Relaxed surfaces of Na3PtAg2Sn3 (P-62m)

Miller indices refer to the conventional cell with roughly a = 7.5 Å, c = 4.2 Å. A slab's termination, or an adsorbate's site, needn't be the most stable one. Unless it was free, the lattice is the bulk crystal's, which may come from another functional.

A (10-10) slab (4 Ag, 6 Na, 2 Pt and 6 Sn atoms), relaxed in r2SCAN:
18
Lattice="4.2408 0 0 0 7.4392 0 0 0 26.4781" pbc="T T F"
Na 0 5.201 7.46
Ag 2.12 0.083 8.057
Sn 2.12 2.841 8.493
Sn 2.12 5.53 10.033
Na 0 0.71 10.064
Pt 0 3.734 10.06
Sn 2.12 2.753 11.571
Ag 2.12 7.42 12.197
Na 0 5.205 12.638
Na 0 1.485 13.84
Ag 2.12 3.701 14.281
Sn 2.12 6.473 14.907
Pt 0 0.014 16.418
Sn 2.12 1.81 16.445
Na 0 4.43 16.414
Sn 2.12 6.56 17.985
Ag 2.12 3.803 18.421
Na 0 1.481 19.018

A (11-21) slab (8 Ag, 12 Na, 4 Pt and 12 Sn atoms), relaxed in r2SCAN with the first 18 atoms held:
36
Lattice="8.563 0 0 -1.1312 8.488 0 0 0 24.6422" pbc="T T F"
Ag 6.382 0.769 10.206
Ag -0.081 6.427 10.206
Na 6.816 3.826 10.473
Na 2.892 7.262 10.473
Sn 3.938 2.114 10.888
Sn 1.575 4.183 10.888
Na 0.792 0.905 11.072
Pt 4.2 4.797 11.605
Sn 6.038 6.896 11.64
Ag 3.15 0.338 13.003
Ag -0.081 3.167 13.003
Na 6.124 1.173 13.269
Na 0.354 6.225 13.269
Sn 6.038 4.512 13.684
Sn 3.675 6.581 13.684
Na 2.892 3.303 13.868
Sn 0.707 0.807 14.436
Pt 6.301 7.196 14.401
Na 4.555 1.36 7.531
Na 0.747 4.695 7.531
Ag 6.335 3.766 7.625
Ag 2.896 6.777 7.625
Sn 8.092 1.71 8.119
Sn 0.626 8.247 8.119
Na 6.088 6.953 8.163
Sn 3.903 4.458 8.786
Pt 2.063 2.356 8.915
Ag 5.19 2.643 15.854
Ag 1.935 5.493 15.854
Na 3.665 0.026 16.364
Na -0.459 3.637 16.364
Sn 6.97 0.471 16.548
Sn -0.454 6.972 16.548
Na 4.948 5.651 16.717
Pt 1.009 1.153 16.992
Sn 2.712 3.097 17.086

A (10-11) slab (8 Ag, 12 Na, 4 Pt and 12 Sn atoms), relaxed in r2SCAN with the first 14 atoms held:
36
Lattice="7.4392 0 0 3.7196 7.713 0 0 0 28.6516" pbc="T T F"
Sn 8.346 2.186 11.816
Ag 3.72 1.704 12.133
Na 3.011 4.663 12.723
Pt 7.439 4.663 12.723
Ag 3.72 7.623 13.314
Sn 8.346 7.141 13.631
Na 5.934 2.485 14.157
Sn 5.626 5.829 14.494
Na 2.214 1.46 14.832
Sn 8.346 4.517 15.358
Ag 3.72 4.035 15.675
Pt 7.439 6.995 16.266
Na 10.45 6.995 16.266
Ag 7.439 2.242 16.856
Sn 5.774 0.878 7.617
Na 6.005 4.382 7.666
Sn 4.58 7.549 8.312
Ag 7.333 7.102 8.551
Na 2.904 2.337 8.975
Pt 7.334 2.249 9.321
Ag 3.651 5.3 9.702
Sn 8.294 4.768 10.038
Na 5.853 0.058 10.721
Sn 5.556 3.55 10.958
Na 5.924 6.853 11.28
Sn 4.686 1.745 16.991
Na 5.902 4.768 17.556
Sn 1.827 0.325 18.032
Na 2.162 3.64 18.391
Sn 8.449 6.675 18.857
Ag 3.772 6.083 19.246
Pt 3.821 1.414 19.491
Na 6.767 1.399 19.871
Ag 7.18 4.5 20.108
Sn 4.585 3.698 20.499
Na 6.117 7.068 21.149

A (11-20) slab (6 Ag, 9 Na, 3 Pt and 9 Sn atoms), relaxed in r2SCAN with the first 9 atoms held:
27
Lattice="4.2408 0 0 0 12.885 0 0 0 24.9791" pbc="T T F"
Sn 2.12 6.443 11.13
Na 0 3.835 11.437
Na 0 9.05 11.437
Na 0 0 12.234
Ag 2.12 2.148 12.943
Pt 0 6.443 12.943
Ag 2.12 10.738 12.943
Sn 2.12 4.872 13.849
Sn 2.12 8.013 13.849
Sn 2.12 0 7.515
Na 0 2.549 7.686
Na 0 10.336 7.686
Na 0 6.443 8.552
Pt 0 0 9.312
Ag 2.12 4.273 9.303
Ag 2.12 8.612 9.303
Sn 2.12 1.584 10.106
Sn 2.12 11.301 10.106
Sn 2.12 0 14.796
Na 0 2.584 15.099
Na 0 10.301 15.099
Na 0 6.443 16.005
Ag 2.12 4.096 16.55
Ag 2.12 8.789 16.55
Pt 0 0 16.561
Sn 2.12 1.482 17.543
Sn 2.12 11.403 17.543
